Relaxed structures from a DFT study of a neutral Sb atom on Si's site in clean Si(001)-2×1, strained by +1.5% in its plane

They can include metastable forms and reference structures, such as a clean host or a free molecule. Learned potentials proposed many of the starting structures, and made any amorphous part.

A slab (H32SbSi223, net moment 1 μB), relaxed in r2SCAN+rVV10 with the first 64 atoms held:
256
Lattice="15.6054 0 0 0 15.6054 0 0 0 30" pbc="T T F"
H 1.144 1.951 6
H 2.758 1.951 6
H 5.045 1.951 6
H 6.659 1.951 6
H 8.946 1.951 6
H 10.56 1.951 6
H 12.848 1.951 6
H 14.462 1.951 6
H 1.144 5.852 6
H 2.758 5.852 6
H 5.045 5.852 6
H 6.659 5.852 6
H 8.946 5.852 6
H 10.56 5.852 6
H 12.848 5.852 6
H 14.462 5.852 6
H 1.144 9.753 6
H 2.758 9.753 6
H 5.045 9.753 6
H 6.659 9.753 6
H 8.946 9.753 6
H 10.56 9.753 6
H 12.848 9.753 6
H 14.462 9.753 6
H 1.144 13.655 6
H 2.758 13.655 6
H 5.045 13.655 6
H 6.659 13.655 6
H 8.946 13.655 6
H 10.56 13.655 6
H 12.848 13.655 6
H 14.462 13.655 6
Si 0 1.951 6.955
Si 3.901 1.951 6.955
Si 7.803 1.951 6.955
Si 11.704 1.951 6.955
Si 0 5.852 6.955
Si 3.901 5.852 6.955
Si 7.803 5.852 6.955
Si 11.704 5.852 6.955
Si 0 9.753 6.955
Si 3.901 9.753 6.955
Si 7.803 9.753 6.955
Si 11.704 9.753 6.955
Si 0 13.655 6.955
Si 3.901 13.655 6.955
Si 7.803 13.655 6.955
Si 11.704 13.655 6.955
Si 0 0 8.3
Si 3.901 0 8.3
Si 7.803 0 8.3
Si 11.704 0 8.3
Si 0 3.901 8.3
Si 3.901 3.901 8.3
Si 7.803 3.901 8.3
Si 11.704 3.901 8.3
Si 0 7.803 8.3
Si 3.901 7.803 8.3
Si 7.803 7.803 8.3
Si 11.704 7.803 8.3
Si 0 11.704 8.3
Si 3.901 11.704 8.3
Si 7.803 11.704 8.3
Si 11.704 11.704 8.3
Si 1.951 0 9.639
Si 5.852 0 9.646
Si 9.753 0 9.639
Si 13.655 0 9.644
Si 1.951 3.901 9.639
Si 5.852 3.901 9.646
Si 9.754 3.901 9.639
Si 13.655 3.901 9.646
Si 1.95 7.803 9.639
Si 5.852 7.803 9.646
Si 9.753 7.803 9.639
Si 13.655 7.803 9.646
Si 1.951 11.705 9.639
Si 5.852 11.704 9.646
Si 9.754 11.704 9.639
Si 13.655 11.704 9.646
Si 1.95 1.95 10.979
Si 5.852 1.95 10.993
Si 13.655 1.948 10.99
Si 9.754 1.95 10.979
Si 1.95 5.852 10.979
Si 5.852 5.852 10.993
Si 9.754 5.852 10.979
Si 13.655 5.852 10.992
Si 1.95 9.754 10.979
Si 5.852 9.753 10.993
Si 9.754 9.754 10.979
Si 13.655 9.753 10.992
Si 1.95 13.655 10.979
Si 5.852 13.655 10.993
Si 9.754 13.655 10.979
Si 13.655 13.657 10.99
Si 0.007 1.947 12.328
Si 3.893 1.949 12.33
Si 7.811 1.949 12.33
Si 11.697 1.948 12.328
Si 0.007 5.851 12.329
Si 3.893 5.851 12.329
Si 7.811 5.85 12.329
Si 11.697 5.852 12.33
Si 0.007 9.754 12.329
Si 3.893 9.754 12.329
Si 7.811 9.755 12.329
Si 11.696 9.754 12.33
Si 0.006 13.657 12.328
Si 3.893 13.657 12.33
Si 7.811 13.656 12.33
Si 11.697 13.658 12.328
Si 0.014 0 13.676
Si 3.893 0 13.678
Si 7.818 0 13.676
Si 11.696 0 13.677
Si 0.004 3.897 13.67
Si 3.885 3.9 13.672
Si 7.812 3.9 13.674
Si 11.693 3.898 13.669
Si 0.012 7.802 13.672
Si 3.89 7.803 13.672
Si 7.821 7.802 13.671
Si 11.698 7.803 13.674
Si 0.004 11.707 13.67
Si 3.885 11.706 13.672
Si 7.812 11.705 13.674
Si 11.693 11.708 13.669
Si 1.954 0 15.047
Si 5.857 0 14.994
Si 9.757 0 15.048
Si 13.659 0 14.995
Si 1.941 3.892 15.036
Si 5.847 3.896 14.99
Si 9.756 3.892 15.037
Si 13.65 3.899 14.994
Si 1.952 7.803 15.042
Si 5.857 7.803 14.985
Si 9.759 7.803 15.043
Si 13.66 7.803 14.995
Si 1.941 11.714 15.036
Si 5.847 11.71 14.99
Si 9.756 11.714 15.037
Si 13.65 11.706 14.994
Si 5.853 1.95 16.33
Si 13.654 1.95 16.328
Si 5.852 5.852 16.316
Si 13.655 5.85 16.327
Si 5.852 9.753 16.316
Si 13.655 9.755 16.326
Si 5.853 13.656 16.33
Si 13.654 13.655 16.329
Si 1.949 1.95 16.404
Si 9.755 1.95 16.405
Si 1.934 5.842 16.385
Si 9.77 5.842 16.386
Si 1.934 9.763 16.385
Si 9.77 9.763 16.387
Si 1.949 13.656 16.404
Si 9.755 13.655 16.405
Si 3.942 1.945 17.71
Si 7.763 1.948 17.712
Si 11.744 1.948 17.712
Si 15.564 1.951 17.71
Si 3.929 5.818 17.679
Si 7.775 5.816 17.681
Si 11.748 5.849 17.713
Si 15.563 5.848 17.713
Si 3.929 9.787 17.679
Si 7.775 9.79 17.681
Si 11.748 9.756 17.713
Si 15.563 9.757 17.713
Si 3.941 13.66 17.71
Si 7.763 13.658 17.712
Si 11.744 13.656 17.712
Si 15.564 13.655 17.71
Si 3.781 7.802 18.943
Si 7.877 7.803 18.943
Si 3.933 0 19.065
Si 7.726 0 19.061
Si 11.735 0 19.058
Si 15.526 0 19.053
Si 3.973 3.893 19.06
Si 7.779 3.893 19.067
Si 11.783 3.899 19.056
Si 15.568 3.899 19.058
Si 11.756 7.802 19.055
Si 15.512 7.803 19.054
Si 3.973 11.712 19.06
Si 7.779 11.713 19.067
Si 11.784 11.706 19.057
Si 15.568 11.707 19.058
Si 1.917 0 20.282
Si 9.725 0 20.285
Si 1.975 3.893 20.281
Si 9.789 3.895 20.29
Si 1.882 7.803 20.309
Si 9.768 7.803 20.304
Si 1.975 11.711 20.281
Si 9.789 11.71 20.29
Si 5.825 0 20.524
Si 13.627 0 20.513
Si 5.88 3.859 20.519
Si 13.68 3.899 20.522
Sb 5.822 7.803 20.549
Si 13.629 7.803 20.525
Si 5.88 11.747 20.519
Si 13.681 11.706 20.522
Si 1.949 1.948 21.597
Si 9.755 1.945 21.601
Si 1.955 5.835 21.6
Si 9.753 5.842 21.601
Si 1.955 9.77 21.601
Si 9.753 9.763 21.602
Si 1.949 13.657 21.596
Si 9.755 13.659 21.6
Si 5.853 1.932 21.93
Si 13.653 1.945 21.906
Si 13.651 5.85 21.911
Si 13.651 9.755 21.912
Si 5.853 13.674 21.93
Si 13.653 13.66 21.906
Si 5.86 5.68 22.058
Si 5.86 9.925 22.058
Si 0.113 1.844 23.121
Si 7.931 1.845 23.136
Si 3.773 2.049 23.133
Si 11.589 2.044 23.124
Si 11.582 5.754 23.131
Si 0.119 5.939 23.122
Si 0.119 9.665 23.123
Si 11.583 9.852 23.132
Si 3.773 13.557 23.133
Si 11.589 13.562 23.124
Si 0.113 13.76 23.121
Si 7.932 13.759 23.136
Si 3.745 5.72 23.177
Si 7.963 5.932 23.173
Si 7.963 9.672 23.173
Si 3.745 9.887 23.177
Si 2.897 0.001 23.847
Si 10.711 0.001 23.848
Si 0.981 3.886 23.855
Si 8.826 3.877 23.877
Si 2.922 7.803 23.872
Si 10.712 7.803 23.857
Si 0.981 11.718 23.856
Si 8.827 11.727 23.876
Si 0.672 -0.001 24.534
Si 8.488 -0.001 24.549
Si 11.053 3.893 24.54
Si 0.692 7.802 24.506
Si 11.053 11.714 24.54
Si 3.197 3.871 24.58
Si 8.486 7.802 24.576
Si 3.197 11.736 24.58

A slab (H32SbSi223, net moment 1 μB), relaxed in r2SCAN+rVV10 with the first 64 atoms held:
256
Lattice="15.6054 0 0 0 15.6054 0 0 0 30" pbc="T T F"
H 1.144 1.951 6
H 2.758 1.951 6
H 5.045 1.951 6
H 6.659 1.951 6
H 8.946 1.951 6
H 10.56 1.951 6
H 12.848 1.951 6
H 14.462 1.951 6
H 1.144 5.852 6
H 2.758 5.852 6
H 5.045 5.852 6
H 6.659 5.852 6
H 8.946 5.852 6
H 10.56 5.852 6
H 12.848 5.852 6
H 14.462 5.852 6
H 1.144 9.753 6
H 2.758 9.753 6
H 5.045 9.753 6
H 6.659 9.753 6
H 8.946 9.753 6
H 10.56 9.753 6
H 12.848 9.753 6
H 14.462 9.753 6
H 1.144 13.655 6
H 2.758 13.655 6
H 5.045 13.655 6
H 6.659 13.655 6
H 8.946 13.655 6
H 10.56 13.655 6
H 12.848 13.655 6
H 14.462 13.655 6
Si 0 1.951 6.955
Si 3.901 1.951 6.955
Si 7.803 1.951 6.955
Si 11.704 1.951 6.955
Si 0 5.852 6.955
Si 3.901 5.852 6.955
Si 7.803 5.852 6.955
Si 11.704 5.852 6.955
Si 0 9.753 6.955
Si 3.901 9.753 6.955
Si 7.803 9.753 6.955
Si 11.704 9.753 6.955
Si 0 13.655 6.955
Si 3.901 13.655 6.955
Si 7.803 13.655 6.955
Si 11.704 13.655 6.955
Si 0 0 8.3
Si 3.901 0 8.3
Si 7.803 0 8.3
Si 11.704 0 8.3
Si 0 3.901 8.3
Si 3.901 3.901 8.3
Si 7.803 3.901 8.3
Si 11.704 3.901 8.3
Si 0 7.803 8.3
Si 3.901 7.803 8.3
Si 7.803 7.803 8.3
Si 11.704 7.803 8.3
Si 0 11.704 8.3
Si 3.901 11.704 8.3
Si 7.803 11.704 8.3
Si 11.704 11.704 8.3
Si 1.951 0 9.636
Si 5.853 0 9.647
Si 9.754 0 9.639
Si 13.654 0 9.647
Si 1.95 3.901 9.639
Si 5.852 3.901 9.647
Si 9.753 3.901 9.639
Si 13.654 3.901 9.647
Si 1.951 7.803 9.638
Si 5.852 7.803 9.646
Si 9.754 7.803 9.639
Si 13.655 7.803 9.646
Si 1.95 11.704 9.639
Si 5.852 11.704 9.647
Si 9.753 11.704 9.639
Si 13.654 11.704 9.647
Si 1.951 1.949 10.977
Si 5.853 1.95 10.994
Si 9.753 1.95 10.979
Si 13.654 1.95 10.994
Si 1.951 5.853 10.978
Si 5.852 5.852 10.993
Si 9.753 5.852 10.979
Si 13.655 5.852 10.993
Si 1.951 9.753 10.978
Si 5.852 9.753 10.993
Si 9.753 9.753 10.979
Si 13.655 9.753 10.993
Si 1.951 13.657 10.976
Si 5.853 13.655 10.994
Si 9.753 13.655 10.979
Si 13.654 13.655 10.994
Si 0.01 1.947 12.327
Si 3.892 1.949 12.327
Si 7.812 1.949 12.331
Si 11.694 1.95 12.331
Si 0.009 5.852 12.328
Si 3.892 5.852 12.328
Si 7.811 5.852 12.33
Si 11.695 5.851 12.33
Si 0.009 9.753 12.328
Si 3.893 9.754 12.328
Si 7.811 9.753 12.33
Si 11.695 9.754 12.329
Si 0.01 13.658 12.327
Si 3.892 13.657 12.327
Si 7.812 13.656 12.331
Si 11.694 13.656 12.331
Si 0.008 0 13.676
Si 3.886 0 13.674
Si 7.812 0 13.678
Si 11.687 0 13.676
Si 0.019 3.898 13.667
Si 3.889 3.9 13.668
Si 7.819 3.901 13.673
Si 11.695 3.902 13.675
Si 0.01 7.802 13.673
Si 3.885 7.803 13.672
Si 7.81 7.802 13.674
Si 11.689 7.803 13.672
Si 0.019 11.706 13.667
Si 3.889 11.706 13.668
Si 7.819 11.703 13.673
Si 11.695 11.704 13.675
Si 1.947 0 15.046
Si 5.847 0 14.994
Si 9.749 0 15.05
Si 13.648 0 14.993
Si 1.954 3.9 15.043
Si 5.852 3.895 14.982
Si 9.757 3.9 15.048
Si 13.665 3.894 14.983
Si 1.948 7.803 15.045
Si 5.846 7.803 14.991
Si 9.75 7.803 15.043
Si 13.65 7.803 14.989
Si 1.954 11.706 15.043
Si 5.852 11.71 14.982
Si 9.757 11.705 15.048
Si 13.665 11.712 14.982
Si 5.851 1.953 16.324
Si 13.655 1.951 16.326
Si 5.842 5.843 16.313
Si 13.666 5.843 16.311
Si 5.842 9.763 16.313
Si 13.665 9.762 16.311
Si 5.851 13.652 16.324
Si 13.654 13.654 16.325
Si 1.951 1.951 16.4
Si 9.753 1.952 16.407
Si 1.951 5.851 16.399
Si 9.754 5.856 16.402
Si 9.754 9.749 16.402
Si 1.951 9.755 16.399
Si 1.95 13.654 16.4
Si 9.753 13.653 16.407
Si 15.565 1.949 17.706
Si 3.941 1.952 17.706
Si 7.759 1.953 17.709
Si 11.746 1.952 17.711
Si 3.94 5.846 17.707
Si 7.751 5.829 17.694
Si 11.758 5.827 17.692
Si 15.567 5.85 17.706
Si 3.94 9.759 17.707
Si 7.751 9.777 17.694
Si 11.758 9.778 17.692
Si 15.567 9.756 17.707
Si 3.941 13.653 17.706
Si 7.759 13.653 17.708
Si 11.746 13.653 17.71
Si 15.565 13.657 17.705
Si 3.982 0 19.045
Si 7.761 0 19.048
Si 15.522 3.9 19.048
Si 3.971 7.803 19.043
Si 7.636 7.803 18.982
Si 11.927 7.802 18.974
Si 15.522 11.706 19.048
Si 11.782 -0.001 19.051
Si 15.571 0 19.052
Si 3.935 3.9 19.057
Si 7.722 3.898 19.067
Si 11.741 3.897 19.069
Si 15.586 7.803 19.05
Si 3.935 11.706 19.056
Si 7.722 11.709 19.067
Si 11.741 11.708 19.069
Si 1.984 -0.001 20.267
Si 9.774 0 20.26
Si 9.725 3.843 20.287
Si 1.916 3.899 20.269
Si 1.984 7.802 20.271
Si 1.916 11.706 20.269
Si 9.725 11.763 20.288
Sb 9.793 7.802 20.365
Si 5.875 0 20.512
Si 13.684 0 20.513
Si 5.821 3.897 20.525
Si 13.633 3.896 20.524
Si 5.839 7.803 20.537
Si 13.725 7.803 20.539
Si 5.821 11.709 20.525
Si 13.633 11.709 20.524
Si 1.951 1.948 21.583
Si 9.759 1.907 21.591
Si 1.949 5.85 21.582
Si 1.948 9.755 21.58
Si 1.95 13.656 21.584
Si 9.759 13.698 21.592
Si 9.748 5.627 21.784
Si 9.748 9.977 21.783
Si 5.855 1.943 21.91
Si 13.651 1.944 21.91
Si 5.844 5.845 21.92
Si 13.656 5.842 21.92
Si 5.845 9.76 21.919
Si 13.656 9.763 21.919
Si 5.854 13.662 21.91
Si 13.652 13.661 21.91
Si 3.781 1.848 23.12
Si 11.58 1.836 23.113
Si 0.119 2.048 23.118
Si 7.927 2.029 23.115
Si 0.125 5.747 23.125
Si 3.771 5.954 23.123
Si 3.77 9.655 23.121
Si 0.126 9.856 23.123
Si 0.119 13.556 23.12
Si 7.927 13.575 23.116
Si 3.781 13.76 23.122
Si 11.581 13.77 23.113
Si 7.875 5.767 23.197
Si 11.629 5.938 23.211
Si 11.628 9.669 23.21
Si 7.876 9.838 23.197
Si 8.819 -0.001 23.84
Si 1.001 -0.001 23.851
Si 2.9 3.898 23.852
Si 10.75 3.889 23.863
Si 0.998 7.801 23.853
Si 8.766 7.802 23.905
Si 2.898 11.711 23.852
Si 10.75 11.718 23.864
Si 3.227 0.002 24.536
Si 0.674 3.895 24.534
Si 8.513 3.872 24.511
Si 3.223 7.805 24.534
Si 0.672 11.708 24.535
Si 8.512 11.733 24.512
Si 11.043 0 24.55
Si 11.008 7.804 24.56

A slab (H32SbSi223, net moment 1 μB), relaxed in r2SCAN+rVV10 with the first 64 atoms held:
256
Lattice="15.6054 0 0 0 15.6054 0 0 0 30" pbc="T T F"
H 1.144 1.951 6
H 2.758 1.951 6
H 5.045 1.951 6
H 6.659 1.951 6
H 8.946 1.951 6
H 10.56 1.951 6
H 12.848 1.951 6
H 14.462 1.951 6
H 1.144 5.852 6
H 2.758 5.852 6
H 5.045 5.852 6
H 6.659 5.852 6
H 8.946 5.852 6
H 10.56 5.852 6
H 12.848 5.852 6
H 14.462 5.852 6
H 1.144 9.753 6
H 2.758 9.753 6
H 5.045 9.753 6
H 6.659 9.753 6
H 8.946 9.753 6
H 10.56 9.753 6
H 12.848 9.753 6
H 14.462 9.753 6
H 1.144 13.655 6
H 2.758 13.655 6
H 5.045 13.655 6
H 6.659 13.655 6
H 8.946 13.655 6
H 10.56 13.655 6
H 12.848 13.655 6
H 14.462 13.655 6
Si 0 1.951 6.955
Si 3.901 1.951 6.955
Si 7.803 1.951 6.955
Si 11.704 1.951 6.955
Si 0 5.852 6.955
Si 3.901 5.852 6.955
Si 7.803 5.852 6.955
Si 11.704 5.852 6.955
Si 0 9.753 6.955
Si 3.901 9.753 6.955
Si 7.803 9.753 6.955
Si 11.704 9.753 6.955
Si 0 13.655 6.955
Si 3.901 13.655 6.955
Si 7.803 13.655 6.955
Si 11.704 13.655 6.955
Si 0 0 8.3
Si 3.901 0 8.3
Si 7.803 0 8.3
Si 11.704 0 8.3
Si 0 3.901 8.3
Si 3.901 3.901 8.3
Si 7.803 3.901 8.3
Si 11.704 3.901 8.3
Si 0 7.803 8.3
Si 3.901 7.803 8.3
Si 7.803 7.803 8.3
Si 11.704 7.803 8.3
Si 0 11.704 8.3
Si 3.901 11.704 8.3
Si 7.803 11.704 8.3
Si 11.704 11.704 8.3
Si 1.95 0 9.636
Si 5.852 0 9.647
Si 9.753 0 9.638
Si 13.654 0 9.647
Si 1.951 3.901 9.639
Si 5.852 3.901 9.647
Si 9.754 3.901 9.639
Si 13.655 3.901 9.647
Si 1.95 7.803 9.638
Si 5.852 7.803 9.646
Si 9.753 7.803 9.639
Si 13.654 7.803 9.646
Si 1.951 11.704 9.639
Si 5.852 11.704 9.647
Si 9.754 11.704 9.639
Si 13.655 11.704 9.647
Si 1.951 1.949 10.977
Si 5.853 1.95 10.994
Si 9.753 1.95 10.979
Si 13.654 1.95 10.994
Si 1.951 5.853 10.978
Si 5.852 5.852 10.993
Si 9.753 5.852 10.979
Si 13.655 5.852 10.993
Si 1.951 9.753 10.978
Si 5.852 9.753 10.993
Si 9.753 9.753 10.979
Si 13.655 9.753 10.993
Si 1.951 13.657 10.977
Si 5.853 13.655 10.994
Si 9.753 13.655 10.979
Si 13.654 13.655 10.994
Si 0.01 1.948 12.327
Si 3.892 1.948 12.327
Si 7.812 1.95 12.331
Si 11.694 1.95 12.331
Si 0.009 5.852 12.328
Si 3.893 5.853 12.329
Si 7.811 5.851 12.329
Si 11.695 5.852 12.329
Si 0.009 9.753 12.328
Si 3.892 9.753 12.329
Si 7.811 9.754 12.329
Si 11.695 9.754 12.329
Si 0.009 13.657 12.327
Si 3.892 13.658 12.327
Si 7.812 13.655 12.331
Si 11.695 13.656 12.331
Si 0.015 0 13.675
Si 3.893 0 13.676
Si 7.82 0 13.676
Si 11.695 0 13.678
Si 0.013 3.899 13.668
Si 3.882 3.899 13.667
Si 7.812 3.901 13.674
Si 11.688 3.902 13.673
Si 0.016 7.802 13.673
Si 3.891 7.803 13.674
Si 7.817 7.802 13.672
Si 11.697 7.803 13.674
Si 0.013 11.706 13.668
Si 3.882 11.707 13.667
Si 7.812 11.704 13.674
Si 11.688 11.704 13.673
Si 1.954 0 15.046
Si 5.859 0 14.993
Si 9.757 0 15.05
Si 13.659 0 14.994
Si 1.947 3.9 15.043
Si 5.842 3.894 14.982
Si 9.75 3.9 15.048
Si 13.654 3.895 14.981
Si 1.954 7.803 15.046
Si 5.857 7.803 14.99
Si 9.757 7.803 15.043
Si 13.66 7.803 14.992
Si 1.947 11.705 15.043
Si 5.842 11.712 14.982
Si 9.749 11.705 15.048
Si 13.655 11.71 14.981
Si 5.852 1.951 16.325
Si 13.656 1.953 16.323
Si 5.841 5.843 16.311
Si 13.665 5.842 16.313
Si 5.841 9.763 16.311
Si 13.665 9.763 16.313
Si 5.852 13.654 16.325
Si 13.656 13.652 16.324
Si 1.951 1.952 16.401
Si 9.754 1.952 16.406
Si 1.951 5.85 16.399
Si 9.753 5.856 16.401
Si 9.753 9.75 16.402
Si 1.951 9.755 16.399
Si 1.951 13.654 16.401
Si 9.754 13.653 16.406
Si 3.942 1.949 17.706
Si 7.761 1.953 17.71
Si 11.748 1.952 17.708
Si 15.565 1.953 17.706
Si 3.94 5.849 17.707
Si 7.749 5.827 17.692
Si 11.756 5.829 17.694
Si 15.567 5.847 17.707
Si 3.94 9.755 17.707
Si 7.749 9.779 17.692
Si 11.756 9.776 17.694
Si 15.566 9.759 17.707
Si 3.942 13.656 17.706
Si 7.761 13.653 17.71
Si 11.748 13.652 17.708
Si 15.566 13.653 17.706
Si 7.724 0 19.05
Si 11.746 0 19.047
Si 15.524 0 19.044
Si 3.985 3.9 19.049
Si 7.579 7.803 18.973
Si 11.87 7.803 18.982
Si 15.535 7.803 19.043
Si 3.984 11.705 19.049
Si 3.935 0 19.052
Si 7.766 3.898 19.069
Si 11.785 3.897 19.067
Si 15.572 3.9 19.057
Si 3.92 7.803 19.05
Si 7.765 11.708 19.069
Si 11.785 11.707 19.067
Si 15.572 11.706 19.058
Si 1.917 0 20.266
Si 9.733 0 20.257
Si 9.782 3.842 20.289
Si 1.986 3.899 20.27
Si 1.916 7.803 20.27
Si 1.986 11.706 20.27
Si 9.782 11.763 20.288
Sb 9.713 7.803 20.366
Si 5.823 -0.001 20.513
Si 13.632 0 20.511
Si 5.874 3.896 20.524
Si 13.686 3.897 20.526
Si 5.782 7.802 20.538
Si 13.667 7.803 20.536
Si 5.874 11.709 20.524
Si 13.685 11.709 20.526
Si 1.95 1.948 21.583
Si 9.747 1.906 21.59
Si 1.952 5.851 21.581
Si 1.952 9.754 21.582
Si 1.95 13.656 21.584
Si 9.746 13.699 21.589
Si 9.759 5.626 21.786
Si 9.758 9.979 21.786
Si 5.855 1.943 21.91
Si 13.654 1.943 21.91
Si 5.85 5.842 21.92
Si 13.664 5.846 21.92
Si 5.85 9.763 21.92
Si 13.663 9.76 21.92
Si 5.855 13.661 21.91
Si 13.653 13.663 21.91
Si 0.121 1.845 23.121
Si 7.926 1.833 23.112
Si 3.781 2.047 23.119
Si 11.58 2.029 23.113
Si 3.775 5.75 23.124
Si 0.132 5.953 23.124
Si 0.131 9.652 23.123
Si 3.776 9.857 23.124
Si 3.781 13.557 23.119
Si 11.579 13.578 23.113
Si 0.12 13.759 23.121
Si 7.927 13.771 23.112
Si 11.632 5.771 23.196
Si 7.877 5.94 23.211
Si 7.877 9.665 23.211
Si 11.631 9.836 23.196
Si 10.686 0.001 23.842
Si 1.001 11.709 23.85
Si 2.9 -0.001 23.851
Si 1.002 3.896 23.85
Si 8.752 3.888 23.858
Si 2.902 7.804 23.854
Si 10.741 7.804 23.912
Si 8.753 11.716 23.859
Si 0.674 -0.001 24.537
Si 3.226 3.897 24.531
Si 10.989 3.874 24.501
Si 0.677 7.803 24.538
Si 3.225 11.709 24.532
Si 10.99 11.733 24.502
Si 8.462 -0.001 24.555
Si 8.497 7.802 24.567
